Relaxed crystal structures

VF3 (I4132), relaxed in r2SCAN+U:
{"group": "I4_132", "cell": {"a": 8.557}, "sites": [["V", "8a", 0.125, 0.125, 0.125], ["F", "24g", 0.125, 0.1023, 0.3523]]}

V2O3F3 (P1), relaxed in r2SCAN+U:
{"group": "P1", "cell": {"a": 7.075, "b": 7.087, "c": 7.09, "alpha": 119.89, "beta": 90.2, "gamma": 119.78}, "sites": [["V", "1a", 0, 0, 0], ["V", "1a", 0.0174, 0.519, 0.9961], ["V", "1a", 0.5129, 0.474, 0.0285], ["V", "1a", 0.9763, 0.9922, 0.5096], ["O", "1a", 0.0596, 0.7576, 0.9703], ["O", "1a", 0.3271, 0.2645, 0.0825], ["O", "1a", 0.702, 0.3956, 0.98], ["O", "1a", 0.7028, 0.7692, 0.3389], ["O", "1a", 0.9522, 0.9074, 0.7292], ["O", "1a", 0.9596, 0.283, 0.7272], ["F", "1a", 0.0758, 0.1459, 0.3398], ["F", "1a", 0.0764, 0.7702, 0.3439], ["F", "1a", 0.3244, 0.6415, 0.0975], ["F", "1a", 0.3258, 0.2748, 0.7236], ["F", "1a", 0.6894, 0.7636, 0.9737], ["F", "1a", 0.953, 0.2788, 0.0987]]}

V2O3F4 (Ima2), relaxed in r2SCAN+U:
{"group": "Ima2", "cell": {"a": 10.352, "b": 6.23, "c": 7.577}, "sites": [["V", "4a", 0, 0, 0], ["V", "4b", 0.25, 0.2205, 0.251], ["O", "4b", 0.25, 0.1226, 0.442], ["O", "8c", 0.1228, 0.0608, 0.1375], ["F", "8c", 0.046, 0.7428, 0.9357], ["F", "8c", 0.1306, 0.0649, 0.7774]]}

V2O3F4 (Cc), relaxed in r2SCAN+U:
{"group": "Cc", "cell": {"a": 7.986, "b": 7.38, "c": 10.401, "beta": 117.87}, "sites": [["V", "4a", 0.1063, 0.8312, 0.916], ["V", "4a", 0.9131, -0.0021, 0.0765], ["O", "4a", 0.0809, 0.9033, 0.7523], ["O", "4a", 0.3188, 0.73, 0.9996], ["O", "4a", 0.7517, 0.9222, 0.1038], ["F", "4a", 0.8418, -0.0638, 0.8827], ["F", "4a", 0.0643, 0.7957, 0.1035], ["F", "4a", 0.9661, 0.6382, 0.8589], ["F", "4a", 0.1637, 0.0471, 1.0062]]}

VOF2 (I41), relaxed in r2SCAN+U:
{"group": "I4_1", "cell": {"a": 8.508, "c": 7.97}, "sites": [["V", "8b", 0.1273, 0.8767, 0.16], ["O", "8b", 0.12, 0.8518, 0.3666], ["F", "8b", 0.1341, 0.6477, 0.1582], ["F", "8b", 0.1013, 0.1002, 0.1298]]}

V2O3F4 (P-1), relaxed in r2SCAN+U:
{"group": "P-1", "cell": {"a": 4.051, "b": 5.118, "c": 5.959, "alpha": 83.34, "beta": 88.79, "gamma": 66.9}, "sites": [["V", "2i", 0.1633, 0.8586, 0.7457], ["O", "1a", 0, 0, 0], ["O", "2i", 0.45, 0.137, 0.2703], ["F", "2i", 0.1103, 0.7821, 0.4309], ["F", "2i", 0.2487, 0.5006, 0.8215]]}

V2O3F4 (C2/c), relaxed in r2SCAN+U:
{"group": "C2/c", "cell": {"a": 9.384, "b": 4.067, "c": 11.941, "beta": 96.92}, "sites": [["V", "8f", 0.0707, 0.1015, 0.1231], ["O", "4e", 0, 0.0138, 0.25], ["O", "8f", 0.0689, 0.4878, 0.1154], ["F", "8f", 0.1089, -0.0005, 0.9652], ["F", "8f", 0.2502, 0.0079, 0.1605]]}

V2O3F4 (Cc), relaxed in r2SCAN+U:
{"group": "Cc", "cell": {"a": 7.574, "b": 7.702, "c": 9.988, "beta": 111.04}, "sites": [["V", "4a", 0.125, 0.9412, 0.922], ["V", "4a", 0.0233, 0.2283, 0.0891], ["O", "4a", 0.1102, 0.4112, 0.1331], ["O", "4a", 0.2639, 0.7755, 0.0099], ["O", "4a", 0.0066, 0.8619, 0.7562], ["F", "4a", 0.0082, 0.196, 0.899], ["F", "4a", 0.2349, 0.0926, 0.1181], ["F", "4a", 0.2955, 0.06, 0.8834], ["F", "4a", 0.9432, 0.9279, 0.9965]]}

V4O7F6 (R3), relaxed in r2SCAN+U:
{"group": "R3", "cell": {"a": 10.788, "c": 7.096}, "sites": [["V", "9b", 0.3154, 0.1083, 0], ["V", "3a", 0, 0, 0.2345], ["O", "3a", 0, 0, 0.4559], ["O", "9b", 0.3569, 0.2476, 0.8886], ["O", "9b", 0.1785, 1.0935, 0.151], ["F", "9b", 0.4669, 0.1758, 0.1777], ["F", "9b", 0.2932, 0.9274, 0.1967]]}

VOF2 (I41), relaxed in r2SCAN+U:
{"group": "I4_1", "cell": {"a": 7.233, "c": 9.934}, "sites": [["V", "8b", 0.016, 0.2557, 0.017], ["O", "8b", 0.1726, 0.3206, 0.1279], ["F", "4a", 0, 0, 0.0748], ["F", "8b", 0.817, 0.1904, 0.8846], ["F", "4a", 0, 0, 0.6867]]}

V4O7F6 (R3), relaxed in r2SCAN+U:
{"group": "R3", "cell": {"a": 12.484, "c": 7.252}, "sites": [["V", "9b", 0.2861, 0.0669, 0], ["V", "3a", 0, 0, 0.0521], ["O", "3a", 0, 0, 0.8361], ["O", "9b", 0.2971, 0.1747, 0.8792], ["O", "9b", 0.1458, 0.0205, 0.1223], ["F", "9b", 0.4059, 0.1569, 0.1784], ["F", "9b", 0.3036, 0.9405, 0.2131]]}

V2OF5 (C2), relaxed in r2SCAN+U:
{"group": "C2", "cell": {"a": 8.704, "b": 5.175, "c": 5.309, "beta": 123.65}, "sites": [["V", "4c", 0.2369, 0.255, 0.7368], ["O", "2b", 0, 0.3163, 0.5], ["F", "2a", 0, 0.6636, 0], ["F", "4c", 0.2053, 0.0641, 0.0195], ["F", "4c", 0.795, 0.9321, 0.4819]]}

V2OF5 (C2), relaxed in r2SCAN+U:
{"group": "C2", "cell": {"a": 12.361, "b": 7.277, "c": 7.278, "beta": 124.85}, "sites": [["V", "2a", 0, 0.006, 0], ["V", "2b", 0, 0, 0.5], ["V", "4c", 0.2388, 0.2494, 0.5058], ["O", "4c", 0.1282, 0.1776, 0.5484], ["F", "4c", 0.1839, 0.5025, 0.4366], ["F", "4c", 0.0671, 0.0006, 0.8114], ["F", "4c", 0.1279, 0.1914, 0.1863], ["F", "4c", 0.1263, 0.8195, 0.1884], ["F", "4c", 0.126, 0.8089, 0.5505]]}

V2O3F4 (P1), relaxed in r2SCAN+U:
{"group": "P1", "cell": {"a": 5.419, "b": 5.516, "c": 10.145, "alpha": 70.78, "beta": 77.35, "gamma": 99.1}, "sites": [["V", "1a", 0.8043, 0.134, 0.922], ["V", "1a", 0.2145, 0.1762, 0.0814], ["V", "1a", 0.8994, 0.7959, 0.4363], ["V", "1a", 0.7167, 0.1371, 0.5993], ["O", "1a", 0.3647, 0.4193, 0.101], ["O", "1a", 0.4853, 0.0307, 0.015], ["O", "1a", 0.8208, 0.076, 0.7664], ["O", "1a", 0.4437, 0.189, 0.6424], ["O", "1a", -0.0689, 0.4892, 0.5162], ["O", "1a", 0.1064, 0.913, 0.2648], ["F", "1a", 0.2066, 0.2995, 0.8873], ["F", "1a", 0.8798, 0.2247, 0.1049], ["F", "1a", 0.826, 0.4719, 0.8521], ["F", "1a", 0.9187, 0.8621, 1.0187], ["F", "1a", 0.7748, 0.1606, 0.4074], ["F", "1a", 0.634, 0.7795, 0.6312], ["F", "1a", 0.6069, 0.72, 0.3978], ["F", "1a", 0.0954, 0.9743, 0.5123]]}
